Relaxed structures from a DFT study of a Ga dangling bond (backed by three N) near the interface of SiO2 on GaN(1-100)

They can include metastable forms and reference structures, such as a clean host or a free molecule. Learned potentials proposed many of the starting structures, and made any amorphous part.

A periodic cell (Ga80H3N80O70Si35, charge +1), relaxed in r2SCAN:
268
Lattice="12.7344 0 0 0 10.3688 0 -0.7418 0.9081 25.2844" pbc="T T T"
N 10.887 4.705 0.402
Ga 10.904 2.725 0.563
N 4.594 4.86 0.606
Ga 10.97 7.949 0.628
Ga 1.39 8.045 0.594
N 10.851 9.889 0.629
N 1.462 10.036 0.589
Ga 1.402 2.802 0.667
N 7.716 4.619 0.688
N 1.399 4.754 0.652
Ga 4.591 2.892 0.766
Ga 4.509 8.085 0.804
N 4.617 10.024 0.813
Ga 7.731 2.702 0.89
N 7.688 9.944 0.859
Ga 7.723 8.063 1.03
Ga 12.527 0.242 1.489
Ga 9.348 5.327 1.54
Ga 12.488 5.422 1.465
N 12.505 2.191 1.551
Ga 2.97 5.481 1.582
N 9.346 7.3 1.589
N 12.549 7.375 1.587
Ga 9.368 0.224 1.705
Ga 2.975 0.294 1.684
N 2.986 2.244 1.659
N 9.391 2.155 1.697
Ga 6.166 5.393 1.662
N 2.911 7.423 1.673
N 6.124 7.357 1.696
Ga 6.123 0.285 1.827
N 6.122 2.213 1.802
N 12.505 4.783 3.335
Ga 12.509 2.821 3.402
N 2.972 4.811 3.418
N 9.348 4.774 3.406
Ga 12.538 8.009 3.423
N 12.525 9.972 3.361
Ga 9.367 2.816 3.507
Ga 2.966 2.856 3.489
N 6.151 4.797 3.491
Ga 2.929 8.028 3.504
Ga 9.368 7.975 3.502
N 9.345 9.926 3.499
N 2.964 9.984 3.485
Ga 6.151 2.846 3.595
Ga 6.129 8.005 3.576
N 6.148 9.95 3.59
Ga 1.352 5.425 4.335
Ga 10.952 5.407 4.345
Ga 1.351 0.25 4.369
Ga 10.965 0.224 4.375
N 1.356 2.205 4.361
N 4.538 2.202 4.44
N 7.774 2.184 4.432
N 10.957 2.178 4.392
Ga 4.538 5.433 4.404
Ga 7.769 5.413 4.392
N 1.351 7.377 4.409
N 4.524 7.381 4.427
N 7.761 7.364 4.406
N 10.961 7.361 4.378
Ga 7.768 0.23 4.451
Ga 4.531 0.251 4.456
Ga 1.361 2.831 6.212
Ga 10.938 2.823 6.231
N 1.363 4.786 6.18
N 4.556 4.79 6.231
N 7.761 4.78 6.223
N 10.935 4.779 6.188
Ga 10.957 8.004 6.239
N 1.366 9.969 6.202
N 10.947 9.957 6.207
Ga 4.551 2.836 6.269
Ga 7.765 2.826 6.268
Ga 1.367 8.014 6.253
Ga 4.537 8.014 6.28
Ga 7.757 8.005 6.268
N 4.544 9.963 6.262
N 7.757 9.955 6.262
N 2.948 2.19 7.135
N 12.517 2.185 7.142
Ga 2.947 5.425 7.139
Ga 12.518 5.418 7.145
N 9.364 7.365 7.147
N 6.161 2.19 7.153
N 9.355 2.186 7.171
Ga 6.162 5.42 7.152
Ga 9.357 5.413 7.154
N -0.202 7.371 7.196
N 2.947 7.378 7.198
N 6.146 7.371 7.159
Ga -0.208 10.599 7.154
Ga 2.944 10.605 7.162
Ga 6.148 10.602 7.162
Ga 9.362 10.599 7.156
Ga -0.227 2.827 8.977
Ga 2.958 2.828 8.967
Ga 6.164 2.832 8.992
Ga 9.341 2.825 9.021
N -0.223 4.783 8.98
N 2.952 4.785 8.964
N 6.168 4.785 8.985
N 9.351 4.775 8.988
Ga 6.14 8.008 9.01
Ga 9.37 8.008 8.989
N -0.208 9.956 8.98
N 2.953 9.962 8.984
N 6.143 9.957 8.976
N 9.351 9.963 8.98
Ga -0.182 8.008 9.059
Ga 2.951 8.017 9.063
N 1.366 2.168 9.852
N 4.564 2.176 9.86
N 7.739 2.202 9.947
N 10.931 2.19 9.933
Ga 1.367 5.446 9.908
Ga 4.555 5.431 9.876
Ga 7.767 5.396 9.936
Ga 10.929 5.403 9.948
N 7.763 7.349 9.854
N 10.951 7.357 9.944
Ga 1.375 10.572 9.935
Ga 4.548 10.585 9.909
Ga 7.736 10.615 9.874
Ga 10.944 10.6 9.908
N 4.547 7.381 9.976
N 1.397 7.39 10.075
Ga 1.373 2.86 11.635
Ga 7.772 8.024 11.644
Ga 4.552 2.835 11.666
N 1.358 4.822 11.713
N 4.559 4.793 11.675
N 4.529 9.95 11.725
N 10.946 9.943 11.719
N 7.72 9.969 11.668
Ga 7.711 2.824 11.817
Ga 10.939 2.839 11.777
N 7.785 4.766 11.793
N 10.906 4.786 11.795
Ga 4.572 8.015 11.849
Ga 10.957 7.995 11.773
N 1.382 9.923 11.754
Ga 1.41 8.005 12.022
N 2.946 2.217 12.514
N -0.168 2.137 12.609
N 9.336 2.137 12.639
N 6.249 7.324 12.607
N 9.32 7.412 12.646
Ga 9.324 10.573 12.592
N 6.09 2.13 12.727
Ga 2.981 5.405 12.654
Ga 6.145 5.368 12.653
Ga -0.205 10.538 12.692
Ga 6.133 10.537 12.667
Ga 2.957 10.606 12.72
Ga -0.216 5.361 12.75
Ga 9.343 5.431 12.807
N -0.244 7.313 12.907
N 3.098 7.36 13.108
H 9.367 2.41 13.625
Si 0.032 2.752 14.243
Si 2.888 2.855 14.16
O 2.879 4.442 14.156
O 5.989 4.4 14.183
O 6.095 9.527 14.189
O 9.16 9.765 14.188
H 2.876 10.265 14.193
Si 5.752 2.829 14.337
O -0.191 4.334 14.251
Si 6.373 7.954 14.257
Si 9.218 8.169 14.257
O -0.229 9.608 14.268
Si 12.15 8.068 14.517
O 9.482 5.028 14.58
O 1.503 2.287 14.777
O 4.265 2.341 14.816
O 5.21 7.065 14.945
Si 3.633 7.474 14.895
O 7.83 7.584 14.889
O 10.605 7.743 14.942
O 11.646 1.923 15.06
O 6.649 2.15 15.462
O 3.693 8.916 15.683
O 0.168 7.38 15.761
O 2.853 6.446 15.862
Si 9.37 4.717 16.155
O 7.906 4.144 16.496
Si 11.383 2.309 16.605
O 10.394 3.553 16.614
Si 7.283 2.712 16.833
O 8.273 1.491 17.128
O 9.62 5.89 17.239
O 0.058 2.744 17.257
Si 3.904 9.18 17.287
O 10.804 1.054 17.439
Si 0.101 7.602 17.38
Si 2.79 6.431 17.495
O 0.402 9.184 17.563
O 2.802 10.313 17.652
O 1.249 6.608 17.952
O 3.638 7.729 17.977
O 5.294 9.656 18.002
O 6.354 2.975 18.115
Si 9.372 1.087 18.196
O 3.427 5.117 18.185
O 11.484 7.312 18.197
Si 1.439 10.01 18.472
Si 10.123 6.551 18.618
Si 0.443 2.528 18.81
O 9.039 10.027 18.795
O 0.819 0.987 19.068
O 8.935 7.51 19.142
O 1.649 3.488 19.16
O 9.398 2.237 19.342
O 4.164 2.808 19.368
Si 3.121 4.031 19.356
Si 5.748 2.572 19.545
Si 5.635 9.863 19.6
O 11.943 2.956 19.741
O 1.824 9.025 19.672
Si 8.555 8.906 19.831
O 6.053 1.031 19.873
O 10.44 5.609 19.93
O 6.943 8.992 20.049
Si 10.601 2.398 20.417
O 4.315 9.562 20.519
O 6.355 3.438 20.793
O 3.195 4.664 20.838
Si 2.912 8.784 20.816
O 10.915 0.914 20.95
O 3.286 7.232 20.888
O 8.173 5.329 21.171
O 5.521 5.897 21.188
O 9.427 9.101 21.207
Si 9.773 5.077 21.313
O 10.105 3.499 21.489
Si 6.689 4.827 21.544
Si 3.923 5.918 21.5
O 12.066 8.974 21.767
Si 10.726 9.907 21.768
O 2.074 9.151 22.143
O 10.319 5.766 22.717
Si 0.591 9.284 22.776
O 3.614 5.839 23.103
O 0.31 10.87 23.105
O 6.671 4.784 23.189
O 10.534 10.414 23.293
O 2.623 0.899 23.832
O 8.2 10.948 23.823
O 5.418 11.036 23.867
O 8.272 6.747 23.993
Si 9.882 6.493 24.097
O 0.561 8.427 24.148
Si 1.086 1.292 24.244
O 5.698 7.015 24.222
Si 9.738 1.013 24.261
O 10.036 2.586 24.342
O 0.778 2.856 24.35
Si 6.911 5.953 24.263
Si 4.088 6.695 24.366
O 10.496 7.933 24.364
Si 6.854 1.148 24.49
Si 4.026 1.3 24.478
O 4.109 2.893 24.52
O 3.465 8.149 24.512
O 6.973 2.714 24.619
H 0.685 6.007 24.971

A periodic cell (Ga80H3N80O70Si35, net moment 1 μB), relaxed in r2SCAN:
268
Lattice="12.7344 0 0 0 10.3688 0 -0.7418 0.9081 25.2844" pbc="T T T"
N 10.892 4.704 0.41
Ga 10.902 2.728 0.586
N 4.584 4.849 0.622
Ga 1.394 8.046 0.607
N 10.853 9.89 0.644
N 1.464 10.038 0.599
Ga 1.404 2.799 0.685
N 7.715 4.618 0.695
N 1.399 4.752 0.667
Ga 10.94 7.938 0.655
Ga 7.733 7.984 0.665
Ga 4.597 2.888 0.794
Ga 4.547 8.067 0.816
N 4.621 10.019 0.827
Ga 7.733 2.7 0.921
N 7.695 9.973 0.887
Ga 12.521 0.24 1.496
Ga 9.342 5.36 1.55
Ga 12.483 5.427 1.469
N 12.509 2.191 1.569
Ga 2.972 5.485 1.592
N 9.359 7.303 1.63
N 12.555 7.378 1.592
Ga 9.344 0.206 1.717
Ga 2.986 0.287 1.693
N 2.985 2.239 1.679
N 9.401 2.154 1.717
Ga 6.171 5.427 1.663
N 2.917 7.425 1.678
N 6.143 7.366 1.702
Ga 6.15 0.265 1.834
N 6.118 2.207 1.824
N 12.505 4.786 3.347
Ga 12.509 2.824 3.412
N 2.973 4.812 3.432
N 9.348 4.77 3.421
Ga 12.532 8.008 3.427
N 12.528 9.972 3.374
Ga 9.37 2.818 3.515
Ga 2.968 2.857 3.501
N 6.154 4.798 3.499
Ga 2.94 8.026 3.507
Ga 6.156 8.002 3.533
Ga 9.352 7.971 3.468
N 9.35 9.928 3.521
N 2.966 9.984 3.5
Ga 6.152 2.849 3.602
N 6.149 9.95 3.609
Ga 1.352 5.43 4.338
Ga 10.946 5.419 4.346
Ga 10.962 0.222 4.379
Ga 1.352 0.251 4.371
N 1.357 2.207 4.376
N 7.776 2.185 4.447
N 10.961 2.179 4.408
Ga 4.547 5.444 4.404
Ga 7.77 5.421 4.393
N 1.355 7.381 4.417
N 4.536 7.388 4.434
N 7.764 7.365 4.424
N 10.959 7.368 4.393
Ga 4.539 0.249 4.459
Ga 7.77 0.227 4.454
N 4.538 2.203 4.455
Ga 1.362 2.836 6.217
Ga 10.94 2.828 6.235
N 1.363 4.791 6.191
N 4.558 4.795 6.241
N 7.762 4.784 6.235
N 10.937 4.784 6.199
Ga 10.956 8.008 6.236
N 1.367 9.974 6.213
N 10.95 9.962 6.223
Ga 4.553 2.842 6.273
Ga 7.767 2.83 6.271
Ga 1.369 8.018 6.253
Ga 4.544 8.018 6.273
Ga 7.759 8.009 6.262
N 4.545 9.968 6.276
N 7.759 9.96 6.277
N 2.949 2.195 7.146
Ga 2.95 5.432 7.14
Ga 12.517 5.426 7.147
N 6.162 2.195 7.165
N 9.357 2.191 7.183
N 12.519 2.191 7.155
Ga 6.164 5.427 7.154
Ga 9.357 5.42 7.155
N -0.2 7.377 7.207
N 2.95 7.384 7.207
N 6.147 7.377 7.171
N 9.366 7.371 7.16
Ga -0.208 10.604 7.158
Ga 2.946 10.61 7.164
Ga 6.15 10.607 7.164
Ga 9.363 10.604 7.159
Ga -0.225 2.834 8.981
Ga 2.958 2.836 8.969
Ga 6.165 2.839 8.994
Ga 9.342 2.832 9.023
N -0.222 4.791 8.991
N 2.953 4.793 8.973
N 6.169 4.792 8.994
N 9.353 4.782 8.998
Ga 6.142 8.015 9.01
Ga 9.37 8.015 8.99
N -0.206 9.964 8.992
N 2.954 9.969 8.993
N 6.144 9.965 8.987
N 9.353 9.97 8.992
Ga -0.181 8.015 9.06
Ga 2.954 8.024 9.062
N 1.367 2.175 9.861
N 4.564 2.184 9.867
N 10.933 2.198 9.943
Ga 4.556 5.439 9.878
Ga 7.768 5.404 9.938
Ga 1.368 5.453 9.91
N 7.764 7.357 9.863
Ga 1.377 10.58 9.939
Ga 4.549 10.592 9.911
Ga 7.737 10.623 9.877
Ga 10.945 10.607 9.912
N 7.74 2.21 9.955
Ga 10.929 5.411 9.952
N 4.548 7.389 9.984
N 10.952 7.365 9.954
N 1.399 7.398 10.084
Ga 1.375 2.868 11.638
Ga 7.773 8.033 11.648
Ga 4.551 2.844 11.666
N 1.359 4.831 11.72
N 4.56 4.802 11.682
N 4.53 9.958 11.732
N 7.721 9.978 11.677
N 10.947 9.951 11.728
Ga 7.712 2.833 11.818
Ga 10.939 2.847 11.78
N 7.786 4.775 11.8
N 10.906 4.794 11.804
Ga 4.573 8.023 11.85
Ga 10.957 8.003 11.776
N 1.383 9.931 11.763
Ga 1.41 8.011 12.02
N 2.948 2.226 12.521
N -0.166 2.145 12.615
N 9.337 2.147 12.648
N 6.249 7.333 12.615
Ga 9.324 10.582 12.597
N 6.089 2.139 12.727
Ga 2.981 5.412 12.657
Ga 6.146 5.377 12.656
N 9.32 7.42 12.654
Ga -0.204 10.544 12.698
Ga 6.133 10.545 12.67
Ga 2.958 10.614 12.723
Ga -0.216 5.367 12.755
Ga 9.342 5.439 12.812
N -0.244 7.321 12.913
N 3.099 7.368 13.115
H 9.367 2.421 13.632
Si 0.033 2.758 14.247
Si 2.89 2.862 14.165
O 2.881 4.45 14.161
O 5.989 4.409 14.188
O 6.095 9.537 14.195
O 9.163 9.775 14.196
H 2.882 10.28 14.199
Si 5.754 2.836 14.334
O -0.193 4.34 14.259
Si 6.373 7.964 14.262
Si 9.218 8.179 14.262
O -0.227 9.615 14.276
Si 12.151 8.074 14.52
O 9.472 5.034 14.588
O 1.504 2.297 14.785
O 4.268 2.352 14.824
Si 3.632 7.48 14.896
O 7.83 7.597 14.897
O 10.605 7.752 14.95
O 5.211 7.077 14.955
O 11.646 1.923 15.059
O 6.664 2.151 15.445
O 3.686 8.919 15.689
O 0.168 7.38 15.763
O 2.853 6.448 15.861
Si 9.365 4.716 16.162
O 7.903 4.141 16.508
Si 11.374 2.301 16.604
O 10.389 3.549 16.611
Si 7.275 2.707 16.828
O 8.258 1.485 17.138
O 9.616 5.887 17.247
O 0.046 2.727 17.262
Si 3.901 9.176 17.293
O 10.787 1.043 17.428
Si 0.1 7.598 17.381
Si 2.79 6.426 17.494
O 0.403 9.178 17.568
O 2.8 10.309 17.661
O 1.247 6.601 17.95
O 3.636 7.722 17.977
O 5.294 9.647 18.003
O 6.317 2.964 18.088
Si 9.364 1.085 18.202
O 3.424 5.108 18.177
O 11.482 7.306 18.195
Si 1.438 10.001 18.484
Si 10.12 6.549 18.626
Si 0.435 2.517 18.815
O 9.032 10.03 18.806
O 0.812 0.977 19.076
O 1.645 3.478 19.14
O 8.936 7.516 19.143
O 9.4 2.245 19.335
O 4.156 2.807 19.379
Si 3.112 4.028 19.355
Si 5.742 2.569 19.536
Si 5.633 9.859 19.603
O 11.94 2.95 19.749
O 1.826 9.01 19.675
Si 8.554 8.906 19.845
O 6.052 1.028 19.858
O 10.439 5.609 19.934
O 6.939 8.987 20.051
Si 10.592 2.399 20.426
O 4.309 9.566 20.515
O 6.373 3.436 20.762
O 3.159 4.669 20.829
Si 2.912 8.779 20.828
O 3.297 7.231 20.893
O 10.897 0.913 20.951
O 8.168 5.337 21.159
O 5.494 5.861 21.21
O 9.425 9.099 21.216
Si 9.768 5.086 21.324
O 10.093 3.503 21.489
Si 6.689 4.813 21.548
Si 3.896 5.904 21.521
O 12.065 8.987 21.773
Si 10.719 9.912 21.789
O 2.068 9.154 22.145
O 10.339 5.772 22.711
Si 0.587 9.293 22.79
O 3.527 5.82 23.107
O 0.316 10.881 23.111
O 6.689 4.731 23.178
O 10.534 10.425 23.305
O 2.63 0.898 23.844
O 8.209 11.008 23.824
O 5.426 11.07 23.879
O 8.272 6.671 23.956
Si 9.881 6.482 24.104
O 5.653 6.907 24.151
O 0.556 8.434 24.154
Si 9.743 1.026 24.283
Si 1.095 1.295 24.26
Si 6.905 5.907 24.261
O 10.075 2.594 24.357
O 0.786 2.859 24.363
Si 4.056 6.658 24.371
O 10.47 7.931 24.373
Si 6.861 1.166 24.533
Si 4.032 1.305 24.499
O 4.086 2.901 24.538
O 3.465 8.125 24.524
O 6.969 2.74 24.639
H 0.688 6 24.986

A periodic cell (Ga80H3N80O70Si35, charge -1), relaxed in r2SCAN:
268
Lattice="12.7344 0 0 0 10.3688 0 -0.7418 0.9081 25.2844" pbc="T T T"
N 10.904 4.695 0.405
Ga 7.752 7.933 0.369
Ga 10.907 2.73 0.596
N 4.575 4.84 0.627
Ga 1.399 8.048 0.611
N 10.854 9.89 0.646
N 1.466 10.04 0.599
Ga 1.407 2.799 0.695
N 7.716 4.613 0.698
N 1.4 4.751 0.677
Ga 10.921 7.927 0.659
Ga 4.599 2.889 0.812
Ga 4.574 8.055 0.812
N 4.623 10.019 0.826
Ga 7.735 2.695 0.943
N 7.698 10.019 0.894
Ga 12.516 0.236 1.494
Ga 12.478 5.433 1.467
N 12.516 2.187 1.579
Ga 9.342 5.375 1.552
Ga 2.977 5.49 1.595
N 12.564 7.383 1.586
Ga 9.33 0.195 1.717
Ga 2.994 0.282 1.692
N 2.983 2.234 1.691
N 9.414 2.155 1.727
Ga 6.176 5.449 1.659
N 9.403 7.284 1.66
N 2.919 7.428 1.674
N 6.129 7.36 1.709
Ga 6.165 0.255 1.831
N 6.109 2.208 1.837
Ga 12.51 2.824 3.415
N 2.974 4.812 3.439
N 9.346 4.761 3.433
N 12.505 4.787 3.352
Ga 9.352 7.962 3.449
Ga 12.529 8.003 3.421
N 12.53 9.97 3.378
Ga 9.373 2.815 3.518
Ga 2.97 2.857 3.505
N 6.156 4.795 3.505
Ga 2.949 8.023 3.502
Ga 6.164 7.994 3.506
N 9.354 9.924 3.531
N 2.967 9.983 3.504
Ga 6.153 2.85 3.606
N 6.148 9.947 3.616
Ga 1.352 5.432 4.335
Ga 10.942 5.425 4.341
Ga 1.353 0.249 4.368
Ga 7.771 0.221 4.447
Ga 10.962 0.218 4.376
N 1.358 2.206 4.385
N 10.965 2.175 4.417
Ga 4.554 5.45 4.399
Ga 7.771 5.423 4.389
N 1.358 7.382 4.419
N 4.536 7.391 4.446
N 7.766 7.365 4.43
N 10.968 7.37 4.411
Ga 4.544 0.245 4.455
N 4.537 2.2 4.465
N 7.777 2.18 4.455
Ga 1.362 2.838 6.216
Ga 10.941 2.83 6.234
N 1.364 4.793 6.197
N 4.559 4.796 6.247
N 7.762 4.785 6.242
N 10.938 4.785 6.206
Ga 1.371 8.018 6.249
Ga 10.959 8.009 6.236
N 1.368 9.975 6.219
N 10.952 9.964 6.232
Ga 4.553 2.843 6.272
Ga 7.768 2.832 6.267
Ga 4.545 8.019 6.27
Ga 7.76 8.008 6.253
N 4.545 9.971 6.283
N 7.76 9.96 6.284
Ga 2.951 5.436 7.136
Ga 12.518 5.429 7.144
N 2.949 2.197 7.152
N 6.163 2.196 7.171
N 9.358 2.192 7.189
N 12.52 2.193 7.162
Ga 6.165 5.429 7.15
Ga 9.358 5.422 7.151
N -0.195 7.38 7.218
N 2.949 7.387 7.215
N 6.149 7.379 7.178
N 9.367 7.373 7.167
Ga -0.206 10.607 7.157
Ga 2.947 10.612 7.161
Ga 6.152 10.608 7.16
Ga 9.363 10.605 7.155
Ga -0.225 2.837 8.98
Ga 2.958 2.84 8.967
Ga 6.166 2.843 8.991
Ga 9.343 2.836 9.02
N -0.221 4.794 8.997
N 2.952 4.797 8.978
N 6.169 4.795 8.999
N 9.354 4.785 9.003
Ga 6.143 8.018 9.007
Ga 9.37 8.018 8.987
N -0.205 9.967 8.998
N 2.954 9.973 8.998
N 6.145 9.968 8.992
N 9.353 9.973 8.997
Ga -0.179 8.018 9.059
Ga 2.954 8.027 9.06
N 1.368 2.179 9.866
N 4.564 2.187 9.87
N 10.933 2.201 9.948
Ga 4.557 5.443 9.875
Ga 7.768 5.409 9.934
Ga 1.368 5.457 9.909
N 7.765 7.361 9.869
Ga 1.378 10.584 9.938
Ga 4.549 10.596 9.908
Ga 7.738 10.626 9.876
Ga 10.945 10.611 9.911
N 7.741 2.213 9.958
Ga 10.93 5.415 9.95
N 4.549 7.393 9.989
N 10.953 7.369 9.959
N 1.4 7.401 10.092
Ga 1.375 2.873 11.638
Ga 7.773 8.037 11.648
Ga 4.55 2.849 11.663
N 1.358 4.835 11.724
N 4.559 4.807 11.684
N 4.53 9.962 11.734
N 7.721 9.982 11.681
N 10.947 9.956 11.733
Ga 7.713 2.837 11.813
Ga 10.939 2.85 11.779
N 7.786 4.779 11.802
N 10.906 4.798 11.808
Ga 4.573 8.027 11.848
Ga 10.956 8.007 11.774
N 1.384 9.936 11.768
Ga 1.409 8.014 12.016
N 2.949 2.231 12.525
N -0.164 2.149 12.617
N 9.336 2.151 12.65
N 6.25 7.338 12.619
Ga 9.324 10.587 12.598
N 6.088 2.144 12.725
Ga 2.981 5.416 12.657
Ga 6.146 5.381 12.654
N 9.32 7.424 12.658
Ga -0.204 10.548 12.698
Ga 6.133 10.549 12.668
Ga 2.959 10.618 12.724
Ga -0.216 5.37 12.755
Ga 9.341 5.442 12.81
N -0.245 7.324 12.915
N 3.101 7.371 13.119
H 9.363 2.428 13.634
Si 0.033 2.762 14.247
Si 2.892 2.867 14.165
O 5.989 4.415 14.189
O 2.881 4.454 14.162
O 6.095 9.543 14.198
O 9.166 9.779 14.198
H 2.885 10.29 14.202
Si 5.755 2.842 14.328
O -0.195 4.343 14.263
Si 6.373 7.97 14.263
Si 9.219 8.183 14.263
O -0.227 9.617 14.279
Si 12.151 8.075 14.518
O 9.461 5.033 14.589
O 1.505 2.304 14.789
O 4.271 2.36 14.827
Si 3.633 7.481 14.894
O 7.831 7.605 14.901
O 5.213 7.084 14.961
O 10.606 7.755 14.953
O 11.647 1.921 15.054
O 6.674 2.153 15.43
O 3.679 8.919 15.69
O 0.17 7.377 15.759
O 2.855 6.447 15.858
Si 9.359 4.713 16.161
O 7.898 4.14 16.517
Si 11.363 2.289 16.598
O 10.379 3.538 16.601
Si 7.266 2.704 16.823
O 8.244 1.48 17.142
O 9.618 5.883 17.243
O 0.03 2.712 17.266
Si 3.9 9.172 17.294
O 10.771 1.027 17.411
Si 0.102 7.592 17.378
Si 2.792 6.42 17.491
O 0.408 9.171 17.564
O 2.801 10.306 17.666
O 1.248 6.593 17.944
O 3.637 7.716 17.975
O 5.296 9.638 17.997
O 6.286 2.954 18.064
Si 9.356 1.083 18.202
O 3.425 5.1 18.169
O 11.482 7.302 18.188
Si 1.439 9.99 18.488
Si 10.12 6.546 18.625
Si 0.428 2.503 18.818
O 9.022 10.034 18.816
O 0.806 0.963 19.078
O 1.649 3.46 19.109
O 8.938 7.521 19.131
O 9.41 2.256 19.318
O 4.155 2.811 19.398
Si 3.105 4.026 19.353
Si 5.743 2.566 19.528
Si 5.632 9.854 19.601
O 1.829 8.993 19.672
O 6.055 1.023 19.84
O 11.946 2.94 19.763
O 10.439 5.605 19.925
Si 8.552 8.902 19.852
O 6.936 8.979 20.048
Si 10.586 2.398 20.43
O 4.303 9.572 20.504
O 6.403 3.429 20.733
O 3.112 4.68 20.818
Si 2.913 8.777 20.834
O 10.874 0.909 20.949
O 3.313 7.235 20.897
O 8.166 5.346 21.141
O 5.468 5.819 21.204
O 9.425 9.089 21.218
Si 9.765 5.092 21.325
O 10.081 3.505 21.481
Si 6.693 4.802 21.543
Si 3.874 5.891 21.534
O 12.065 8.999 21.769
Si 10.711 9.911 21.802
O 2.064 9.163 22.138
O 10.37 5.776 22.692
Si 0.585 9.305 22.794
O 3.462 5.805 23.103
O 0.319 10.894 23.108
O 6.698 4.692 23.157
O 10.531 10.425 23.312
O 2.632 0.901 23.842
O 8.217 11.084 23.804
O 8.286 6.582 23.911
O 5.43 11.114 23.871
Si 9.889 6.462 24.101
O 5.62 6.81 24.091
O 0.555 8.443 24.151
Si 9.748 1.041 24.292
Si 1.1 1.3 24.266
Si 6.903 5.866 24.256
O 10.122 2.601 24.362
O 0.791 2.864 24.369
Si 4.034 6.626 24.37
O 10.458 7.92 24.367
Si 4.034 1.317 24.505
O 4.059 2.914 24.546
O 3.468 8.105 24.522
Si 6.866 1.194 24.551
O 6.96 2.775 24.643
H 0.69 5.994 24.994
